Relaxed surfaces of Zr2ZnN (P63/mmc)

Miller indices refer to the conventional cell with roughly a = 3.3 Å, c = 14.1 Å. A slab's termination, or an adsorbate's site, needn't be the most stable one. Unless it was free, the lattice is the bulk crystal's, which may come from another functional.

A (10-10) slab (8 N, 8 Zn and 16 Zr atoms), relaxed in r2SCAN:
32
Lattice="3.2819 0 0 0 13.9709 0 0 0 27.3162" pbc="T T F"
Zr 0 8.259 8.682
Zr 0 12.698 8.682
N 1.641 0.086 9.341
N 1.641 6.899 9.341
Zn 1.641 10.478 9.349
Zr 0 1.242 10.354
Zr 0 5.743 10.354
Zr 1.641 8.169 11.314
Zr 1.641 12.787 11.314
Zn 1.641 3.493 11.411
Zn 0 10.478 11.366
N 0 0.093 12.225
N 0 6.892 12.225
Zr 1.641 1.256 13.248
Zr 1.641 5.729 13.248
Zn 1.641 10.478 13.375
Zn 0 3.493 13.941
Zr 0 8.242 14.068
Zr 0 12.715 14.068
N 1.641 7.079 15.091
N 1.641 13.878 15.091
Zn 1.641 3.493 15.95
Zn 0 10.478 15.905
Zr 0 1.184 16.002
Zr 0 5.802 16.002
Zr 1.641 8.228 16.962
Zr 1.641 12.728 16.962
Zn 0 3.493 17.967
N 0 7.072 17.975
N 0 13.885 17.975
Zr 1.641 1.273 18.634
Zr 1.641 5.712 18.634

A (0001) slab (2 N, 2 Zn and 4 Zr atoms), relaxed in r2SCAN with the first 3 atoms held:
8
Lattice="3.2819 0 0 -1.6409 2.8422 0 0 0 26.7144" pbc="T T F"
N 0 0 10.993
Zr 0 1.895 12.229
Zn 1.641 0.947 14.485
Zn 0 1.895 7.589
Zr 1.641 0.947 9.722
Zr 0 1.895 16.745
N 0 0 17.955
Zr 1.641 0.947 19.22

A (11-28) slab (18 N, 18 Zn and 36 Zr atoms), relaxed in r2SCAN:
72
Lattice="5.6844 0 0 0 19.1707 0 0 0 25.2654" pbc="T T F"
Zr 0.75 4.63 7.596
Zr 4.935 14.216 7.596
N 5.382 2.928 7.987
N 0.302 12.514 7.987
Zr 4.62 0.939 8.325
Zr 1.064 10.524 8.325
Zn 2.506 6.854 8.599
Zn 3.179 16.439 8.599
Zr 3.635 3.874 8.889
Zr 2.049 13.459 8.889
Zn 4.961 6.572 8.975
Zn 0.723 16.158 8.975
N 2.883 1.772 9.153
N 2.802 11.357 9.153
Zr 3.773 9.301 9.476
Zr 1.911 18.887 9.476
Zr 0.953 2.557 9.831
Zr 4.732 12.142 9.831
N 5.618 0.618 10.233
N 0.066 10.203 10.233
Zn 1.401 5.339 10.298
Zn 4.284 14.924 10.298
Zr 0.962 8.182 10.602
Zr 4.723 17.767 10.602
Zr 3.781 1.554 11.247
Zr 1.903 11.14 11.247
Zn 4.911 4.28 11.408
Zn 0.774 13.865 11.408
N 2.836 9.097 11.489
N 2.848 18.683 11.489
Zr 3.751 6.989 11.698
Zr 1.934 16.574 11.698
Zr 0.913 0.347 12.248
Zr 4.771 9.932 12.248
Zn 1.628 3.141 12.633
N 0 7.934 12.633
Zn 4.057 12.727 12.633
N 0 17.52 12.633
Zr 0.913 5.936 13.017
Zr 4.771 15.521 13.017
Zr 1.934 8.879 13.567
Zr 3.751 18.465 13.567
N 2.848 6.771 13.776
N 2.836 16.356 13.776
Zn 4.911 2.003 13.857
Zn 0.774 11.588 13.857
Zr 3.781 4.728 14.019
Zr 1.903 14.314 14.019
Zr 4.723 7.686 14.663
Zr 0.962 17.272 14.663
Zn 1.401 0.944 14.967
N 5.618 5.665 15.033
Zn 4.284 10.53 14.967
N 0.066 15.251 15.033
Zr 0.953 3.726 15.434
Zr 4.732 13.311 15.434
Zr 1.911 6.567 15.79
Zr 3.773 16.152 15.79
N 2.883 4.511 16.112
N 2.802 14.096 16.112
Zn 0.723 9.296 16.29
Zn 4.961 18.881 16.29
Zr 3.635 2.409 16.377
Zr 2.049 11.995 16.377
Zn 3.179 9.015 16.667
Zn 2.506 18.6 16.667
Zr 4.62 5.344 16.94
Zr 1.064 14.93 16.94
N 5.382 3.355 17.278
N 0.302 12.94 17.278
Zr 0.75 1.653 17.669
Zr 4.935 11.238 17.669

A (10-11) slab (16 N, 16 Zn and 32 Zr atoms), relaxed in r2SCAN:
64
Lattice="3.2819 0 0 0 28.5141 0 0 0 26.1406" pbc="T T F"
N 0 0.079 7.825
Zr 0 22.365 8.371
Zr 1.641 8.233 8.459
Zr 1.641 1.032 8.631
N 0 6.783 8.829
Zr 0 15.292 8.837
N 1.641 20.944 8.796
Zr 0 26.928 9.053
Zr 1.641 12.671 9.22
Zn 1.641 24.54 9.276
Zr 1.641 5.441 9.578
Zn 0 10.321 9.579
Zr 0 19.608 9.584
Zn 0 3.045 10.179
Zn 1.641 17.263 10.184
N 1.641 28 10.189
N 0 13.773 10.348
Zr 0 7.639 11.015
Zr 1.641 21.84 10.956
Zn 0 24.14 11.199
Zr 0 0.444 11.469
Zn 1.641 9.889 11.573
Zr 1.641 14.75 11.555
N 0 20.425 11.65
N 1.641 6.205 11.65
Zr 1.641 26.359 11.816
Zr 0 12.169 11.93
Zr 0 4.854 12.414
Zr 1.641 19.091 12.438
Zn 1.641 2.506 12.602
Zn 0 16.751 12.877
N 0 27.331 12.997
N 1.641 13.174 13.144
Zn 1.641 23.753 13.263
Zn 0 9.485 13.538
Zr 1.641 7.137 13.726
Zr 0 21.414 13.703
Zr 1.641 28.336 14.211
Zr 0 14.145 14.325
N 0 5.786 14.49
N 1.641 20.08 14.491
Zn 0 2.102 14.568
Zr 0 25.754 14.586
Zr 1.641 11.547 14.671
Zn 1.641 16.365 14.941
Zr 1.641 4.352 15.125
Zr 0 18.664 15.184
N 1.641 26.732 15.793
Zn 1.641 8.945 15.961
N 0 12.505 15.952
Zn 0 23.242 15.957
Zn 1.641 1.669 16.562
Zr 0 6.549 16.563
Zr 1.641 20.897 16.556
Zn 0 15.964 16.864
Zr 0 27.834 16.921
Zr 1.641 13.577 17.088
N 1.641 5.208 17.311
N 0 19.561 17.345
Zr 1.641 25.212 17.303
Zr 0 10.959 17.51
Zr 0 3.757 17.682
Zr 1.641 18.14 17.769
N 1.641 11.912 18.315

A (10-18) slab (14 N, 14 Zn and 28 Zr atoms), relaxed in r2SCAN with the first 20 atoms held:
56
Lattice="3.2819 0 0 0 26.6867 0 0 0 25.0423" pbc="T T F"
Zr 0 9.896 10.972
N 0 12.157 11.033
N 0 25.501 11.033
Zr 0 14.419 11.095
Zn 1.641 4.678 11.529
Zr 1.641 0.268 11.591
Zn 0 17.214 12.025
Zr 0 21.625 11.964
Zr 1.641 7.474 12.46
N 1.641 9.736 12.521
N 1.641 23.079 12.521
Zr 1.641 11.997 12.583
Zn 0 2.257 13.017
Zr 0 24.533 13.078
Zn 1.641 14.793 13.513
Zr 1.641 19.203 13.452
Zr 0 5.052 13.948
N 0 7.314 14.009
N 0 20.657 14.009
Zr 0 9.576 14.07
Zr 1.641 2.105 7.572
Zn 1.641 24.177 7.782
N 0 3.63 7.929
Zr 0 14.848 8.071
Zr 0 19.013 8.053
N 0 16.986 8.254
Zr 1.641 4.941 8.54
Zr 0 26.402 8.964
Zn 0 21.914 9.109
Zn 1.641 8.108 9.35
Zr 1.641 12.371 9.455
N 1.641 1.182 9.567
N 1.641 14.622 9.572
Zr 1.641 16.871 9.684
Zr 0 2.676 10.096
Zn 0 6.448 10.343
Zn 1.641 19.774 10.41
Zr 1.641 23.989 10.477
Zr 1.641 22.168 14.566
Zn 1.641 26.384 14.632
Zn 0 13.023 14.7
Zr 0 16.795 14.947
Zr 1.641 2.6 15.359
N 1.641 4.849 15.47
N 1.641 18.289 15.476
Zr 1.641 7.1 15.587
Zn 1.641 11.363 15.692
Zn 0 24.244 15.933
Zr 0 19.756 16.078
Zr 1.641 14.53 16.503
N 0 2.486 16.789
Zr 0 0.458 16.989
Zr 0 4.623 16.972
N 0 15.841 17.114
Zn 1.641 21.981 17.261
Zr 1.641 17.366 17.47

A (10-11) slab (8 N, 8 Zn and 16 Zr atoms), relaxed in r2SCAN with the first 12 atoms held:
32
Lattice="3.2819 0 0 1.6409 14.2571 0 0 0 25.9085" pbc="T T F"
Zr 3.282 7.679 10.996
Zr 3.282 0.456 11.46
N 1.641 6.279 11.678
Zr 3.282 12.101 11.895
Zr 3.282 4.878 12.36
Zn 1.641 2.478 12.838
N 1.641 13.124 13.07
Zn 3.282 9.512 13.302
Zr 1.641 7.112 13.781
Zr 3.282 14.146 14.245
N 3.282 5.712 14.463
Zr 1.641 11.535 14.681
N 3.282 0.054 7.839
Zr 1.641 8.202 8.395
Zr 1.641 1.016 8.625
N 3.282 6.781 8.814
Zr 1.641 12.667 9.098
Zn 3.282 10.323 9.321
Zr 1.641 5.451 9.585
Zn 3.282 3.051 10.131
N 3.282 13.746 10.227
Zn 1.641 9.948 11.225
Zn 3.282 2.068 14.886
Zr 1.641 4.344 15.148
N 3.282 12.525 15.851
Zn 1.641 8.96 16.021
Zr 3.282 6.551 16.563
Zn 1.641 1.659 16.796
Zr 1.641 13.589 16.987
N 1.641 5.214 17.33
Zr 3.282 10.963 17.36
Zr 3.282 3.787 17.737

A (10-17) slab (14 N, 14 Zn and 28 Zr atoms), relaxed in r2SCAN with the first 20 atoms held:
56
Lattice="3.2819 0 0 1.6409 24.3107 0 0 0 26.1612" pbc="T T F"
Zr 1.641 2.529 11.193
Zn 3.282 22.441 11.524
N 3.282 4.014 11.661
Zn 1.641 9.898 11.797
Zr 1.641 5.5 12.128
Zr 1.641 17.268 12.4
N 1.641 15.007 12.477
Zr 1.641 12.746 12.554
Zr 3.282 0.203 12.827
Zn 1.641 20.115 13.158
N 1.641 1.688 13.294
Zn 3.282 7.572 13.43
Zr 3.282 3.174 13.761
Zr 3.282 14.942 14.033
N 3.282 12.681 14.111
Zr 3.282 10.42 14.188
Zr 3.282 22.187 14.46
Zn 3.282 17.789 14.791
N 1.641 23.673 14.927
Zn 1.641 5.246 15.063
Zr 3.282 23.955 7.467
Zr 3.282 19.802 7.723
N 3.282 21.937 7.786
Zr 1.641 7.104 7.998
N 3.282 8.64 8.275
Zn 1.641 2.467 8.422
Zr 1.641 9.987 8.798
Zr 1.641 17.415 9.246
N 1.641 19.661 9.235
Zr 1.641 21.913 9.22
Zn 1.641 13.174 9.401
Zr 3.282 4.799 9.53
Zn 3.282 0.502 9.82
N 1.641 6.309 10.044
Zr 3.282 7.818 10.492
Zn 3.282 11.592 10.513
N 3.282 17.335 10.826
Zr 3.282 19.575 10.777
Zr 3.282 15.057 10.896
Zr 1.641 0.895 15.388
N 1.641 10.325 15.729
Zr 1.641 12.618 15.711
Zr 1.641 8.081 15.758
Zn 1.641 16.161 16.055
Zr 1.641 19.87 16.094
N 3.282 21.391 16.54
Zn 3.282 3.057 16.63
Zn 3.282 14.585 17.141
Zr 1.641 22.904 17.055
N 3.282 8.055 17.206
Zr 3.282 10.188 17.233
Zr 3.282 6.023 17.452
Zr 3.282 17.724 17.804
Zn 1.641 0.882 18.094
N 1.641 19.075 18.326
Zr 3.282 20.617 18.589

A (10-15) slab (12 N, 12 Zn and 24 Zr atoms), relaxed in r2SCAN with the first 18 atoms held:
48
Lattice="3.2819 0 0 1.6409 19.9283 0 0 0 26.7892" pbc="T T F"
Zn 3.282 1.097 11.319
N 1.641 15.875 11.485
Zn 1.641 10.724 11.651
Zr 1.641 13.657 11.932
Zr 1.641 3.355 12.264
N 3.282 4.897 12.481
Zr 1.641 6.439 12.699
Zr 3.282 16.066 13.031
Zn 3.282 18.999 13.312
N 3.282 13.848 13.478
Zn 3.282 8.697 13.644
Zr 3.282 11.63 13.924
Zr 3.282 1.328 14.256
N 1.641 2.87 14.474
Zr 3.282 4.413 14.691
Zr 1.641 14.039 15.023
Zn 1.641 16.972 15.304
N 1.641 11.821 15.47
N 1.641 19.527 7.635
Zr 1.641 17.548 7.994
Zr 1.641 7.341 8.369
N 3.282 8.898 8.38
Zr 1.641 10.315 8.665
Zr 1.641 0.113 8.795
Zn 1.641 13.496 8.758
N 3.282 17.872 9.47
Zn 1.641 2.924 9.554
Zr 3.282 15.579 9.933
Zn 3.282 12.143 10.138
Zr 3.282 5.338 10.276
N 1.641 6.909 10.519
Zr 3.282 8.474 10.707
Zr 1.641 18.051 11.018
Zn 1.641 6.691 15.716
Zr 1.641 9.622 15.963
Zr 3.282 19.222 16.246
N 3.282 0.861 16.437
Zr 1.641 2.433 16.697
Zn 3.282 15.566 16.801
Zr 3.282 12.079 17.043
N 3.282 9.848 17.446
Zn 3.282 4.791 17.482
Zr 3.282 7.695 18
Zn 1.641 14.208 18.173
Zr 1.641 17.379 18.284
Zr 3.282 0.423 18.586
N 3.282 18.792 18.576
Zr 1.641 10.09 18.935

A (10-19) slab (16 N, 16 Zn and 32 Zr atoms), relaxed in r2SCAN with the first 33 atoms held:
64
Lattice="3.2819 0 0 1.6409 29.1463 0 0 0 29.8222" pbc="T T F"
N 3.282 25.012 12.218
Zr 1.641 6.936 12.722
Zn 3.282 16.686 12.786
Zr 1.641 26.436 12.849
N 1.641 9.191 12.899
Zr 3.282 21.093 12.949
Zn 3.282 1.697 13.013
Zr 1.641 11.447 13.076
N 1.641 22.517 13.58
Zr 3.282 4.441 14.085
Zn 1.641 14.191 14.148
Zr 3.282 23.941 14.211
N 3.282 6.697 14.262
Zr 1.641 18.599 14.312
Zr 3.282 8.952 14.438
Zn 3.282 28.349 14.375
N 3.282 20.023 14.943
Zr 1.641 1.947 15.447
Zn 3.282 11.697 15.51
N 1.641 4.202 15.624
Zr 1.641 21.447 15.574
Zr 3.282 16.104 15.674
Zn 1.641 25.854 15.737
Zr 1.641 6.458 15.801
N 1.641 17.528 16.305
Zr 1.641 28.599 16.81
Zn 1.641 9.202 16.873
Zr 3.282 18.952 16.936
N 3.282 1.708 16.986
Zr 1.641 13.61 17.037
Zn 3.282 23.36 17.1
Zr 3.282 3.963 17.163
N 3.282 15.034 17.667
Zr 1.641 1.831 7.578
N 3.282 3.333 8.005
Zr 1.641 4.612 8.675
Zr 1.641 28.533 8.87
N 1.641 0.826 9.53
Zn 1.641 7.615 9.671
Zr 1.641 11.819 10.045
Zr 3.282 2.285 10.12
N 1.641 13.819 10.25
Zr 3.282 26.072 10.215
Zn 3.282 5.922 10.605
N 1.641 27.5 10.895
Zr 3.282 9.362 11.332
Zr 3.282 14.011 11.506
Zr 3.282 28.928 11.477
N 3.282 11.715 11.554
Zr 1.641 23.58 11.576
Zn 1.641 4.139 11.68
Zn 3.282 6.959 18.069
Zr 1.641 16.441 18.208
Zr 3.282 26.114 18.18
N 3.282 28.374 18.305
Zn 1.641 20.999 18.376
Zr 1.641 1.529 18.532
Zn 1.641 5.095 19.173
Zr 1.641 23.691 19.57
N 1.641 25.919 19.658
Zr 1.641 28.176 19.926
Zn 3.282 3.214 20.17
Zr 3.282 25.73 21.15
Zn 1.641 1.167 21.228

A (10-15) slab (24 N, 24 Zn and 48 Zr atoms), relaxed in r2SCAN with the first 38 atoms held:
96
Lattice="3.2819 0 0 0 39.8566 0 0 0 26.9552" pbc="T T F"
Zn 0 1.097 11.319
Zn 1.641 21.026 11.319
N 1.641 15.875 11.485
N 0 35.803 11.485
Zn 1.641 10.724 11.651
Zn 0 30.652 11.651
Zr 1.641 13.657 11.932
Zr 0 33.585 11.932
Zr 1.641 3.355 12.264
Zr 0 23.283 12.264
N 0 4.897 12.481
N 1.641 24.826 12.481
Zr 1.641 6.439 12.699
Zr 0 26.368 12.699
Zr 0 16.066 13.031
Zr 1.641 35.994 13.031
Zn 0 18.999 13.312
Zn 1.641 38.927 13.312
N 0 13.848 13.478
N 1.641 33.776 13.478
Zn 0 8.697 13.644
Zn 1.641 28.625 13.644
Zr 0 11.63 13.924
Zr 1.641 31.558 13.924
Zr 0 1.328 14.256
Zr 1.641 21.256 14.256
N 1.641 2.87 14.474
N 0 22.799 14.474
Zr 0 4.413 14.691
Zr 1.641 24.341 14.691
Zr 1.641 14.039 15.023
Zr 0 33.967 15.023
Zn 1.641 16.972 15.304
Zn 0 36.9 15.304
N 1.641 11.821 15.47
N 0 31.749 15.47
Zn 1.641 6.67 15.636
Zn 0 26.599 15.636
N 0 39.456 7.635
Zr 1.641 17.646 8.036
Zr 0 37.477 7.994
Zr 1.641 7.342 8.366
N 0 8.901 8.378
Zr 0 27.274 8.369
N 1.641 28.831 8.378
Zr 1.641 10.314 8.671
Zr 0 30.248 8.663
Zr 1.641 0.114 8.795
Zn 1.641 13.491 8.789
Zn 0 33.426 8.757
Zr 0 20.032 9.008
N 0 17.865 9.525
Zn 0 22.938 9.457
N 1.641 37.801 9.47
Zn 1.641 2.924 9.555
Zr 0 15.629 9.911
Zr 1.641 35.508 9.933
Zn 1.641 32.073 10.138
Zn 0 12.127 10.154
Zr 0 5.337 10.271
Zr 1.641 25.274 10.265
N 1.641 6.904 10.514
N 0 26.847 10.521
Zr 0 8.471 10.708
Zr 1.641 28.409 10.707
Zr 1.641 18.079 11.008
Zr 0 37.979 11.017
Zr 1.641 9.645 15.938
Zr 0 29.545 15.947
Zr 0 19.216 16.249
Zr 1.641 39.153 16.247
N 0 0.864 16.441
N 1.641 20.777 16.435
Zr 1.641 2.431 16.684
Zr 0 22.351 16.69
Zn 0 15.551 16.817
Zn 1.641 35.497 16.801
Zr 0 12.117 17.022
Zr 1.641 31.996 17.045
Zn 0 4.844 17.4
N 1.641 29.759 17.431
N 0 9.824 17.485
Zn 1.641 24.686 17.498
Zr 1.641 27.592 17.948
Zr 0 7.653 18.16
Zn 1.641 14.199 18.198
Zn 0 34.133 18.166
Zr 1.641 17.376 18.292
Zr 0 37.31 18.284
Zr 0 0.426 18.589
N 0 18.793 18.577
Zr 1.641 20.35 18.586
N 1.641 38.724 18.577
Zr 0 29.978 18.92
Zr 1.641 10.147 18.961
N 1.641 8.168 19.32

A (10-16) slab (18 N, 18 Zn and 36 Zr atoms), relaxed in r2SCAN:
72
Lattice="3.2819 0 0 0 22.0453 0 0 0 30.1214" pbc="T T F"
Zr 1.641 2.816 7.499
N 0 4.371 7.647
Zr 1.641 17.378 7.567
Zr 1.641 5.737 8.159
Zr 1.641 13.317 8.222
N 1.641 15.438 8.174
Zn 1.641 20.281 8.281
Zn 1.641 8.676 8.851
Zr 0 0.588 9.204
N 1.641 2.136 9.574
Zr 0 15.538 9.612
N 0 13.282 9.725
Zn 0 18.496 9.75
Zr 0 3.687 9.912
Zr 0 10.972 9.883
Zn 0 7.065 10.125
Zr 1.641 20.509 11.07
Zr 1.641 13.253 11.256
N 0 0.013 11.399
Zn 1.641 5.549 11.415
N 1.641 11.046 11.509
Zr 1.641 1.531 11.726
Zr 1.641 8.805 11.771
Zn 1.641 16.044 11.959
Zn 0 3.758 12.828
Zr 0 18.29 12.824
Zr 0 11.096 13.059
N 1.641 19.832 13.194
N 0 8.903 13.355
Zr 0 6.646 13.5
Zn 0 14.003 13.608
Zr 0 21.36 13.55
Zn 1.641 1.447 14.738
Zr 1.641 16.168 14.778
Zr 1.641 8.921 14.91
N 1.641 6.655 15.061
N 0 17.678 15.061
Zr 1.641 4.389 15.212
Zr 1.641 19.188 15.343
Zn 1.641 11.864 15.383
Zn 0 21.353 16.513
Zr 0 6.665 16.622
Zr 0 13.996 16.571
N 0 4.408 16.767
N 1.641 15.524 16.928
Zr 0 2.214 17.062
Zn 0 9.553 17.294
Zr 0 17.066 17.297
Zn 1.641 19.312 18.162
Zr 1.641 4.506 18.35
Zr 1.641 11.779 18.396
N 1.641 2.264 18.612
Zn 1.641 7.761 18.707
N 0 13.298 18.723
Zr 1.641 0.058 18.866
Zr 1.641 14.847 19.051
Zn 0 6.245 19.997
Zr 0 2.339 20.239
Zr 0 9.623 20.209
N 0 0.029 20.396
Zn 0 16.86 20.371
N 1.641 11.175 20.547
Zr 0 19.818 20.51
Zr 0 12.723 20.917
Zn 1.641 4.635 21.27
Zn 1.641 15.075 21.84
N 1.641 19.918 21.948
Zr 1.641 22.039 21.899
Zr 1.641 7.573 21.962
N 0 8.94 22.474
Zr 1.641 10.494 22.622
Zr 1.641 17.977 22.554

A (10-17) slab (14 N, 14 Zn and 28 Zr atoms), relaxed in r2SCAN with the first 20 atoms held:
56
Lattice="3.2819 0 0 1.6409 24.3107 0 0 0 26.3563" pbc="T T F"
Zr 3.282 4.855 11.116
Zn 3.282 0.457 11.447
N 1.641 6.34 11.583
Zn 3.282 12.224 11.719
Zr 3.282 7.826 12.051
Zr 3.282 19.594 12.323
N 3.282 17.333 12.4
Zr 3.282 15.072 12.477
Zr 1.641 2.529 12.749
Zn 3.282 22.441 13.081
N 3.282 4.014 13.217
Zn 1.641 9.898 13.353
Zr 1.641 5.5 13.684
N 1.641 15.007 14.033
Zr 1.641 17.268 13.956
Zr 1.641 12.746 14.111
Zr 3.282 0.203 14.383
Zn 1.641 20.115 14.714
N 1.641 1.688 14.85
Zn 3.282 7.572 14.986
Zr 1.641 21.949 7.631
N 1.641 23.97 7.639
Zr 3.282 9.416 7.921
N 1.641 10.954 8.194
Zn 3.282 4.823 8.429
Zr 3.282 12.306 8.717
Zr 3.282 24.274 8.863
N 3.282 21.991 9.143
Zr 3.282 19.654 9.184
Zn 3.282 15.49 9.324
Zr 1.641 7.137 9.457
Zn 1.641 2.757 9.895
N 3.282 8.637 9.975
Zr 1.641 10.156 10.42
Zn 1.641 13.908 10.435
Zr 1.641 21.892 10.676
Zr 1.641 17.365 10.824
N 1.641 19.666 10.76
Zr 3.282 3.208 15.307
Zr 3.282 14.964 15.62
Zr 3.282 10.408 15.72
N 3.282 12.656 15.653
Zn 3.282 18.463 15.987
Zr 3.282 22.187 16.016
N 1.641 23.707 16.462
Zn 1.641 5.206 16.623
Zr 1.641 0.901 16.971
Zn 1.641 16.88 17.088
N 1.641 10.359 17.221
Zr 1.641 12.606 17.24
Zr 1.641 8.138 17.364
Zr 1.641 20.041 17.724
Zn 3.282 3.156 18.023
N 3.282 21.395 18.245
Zr 1.641 22.934 18.514
Zr 3.282 10.331 18.728
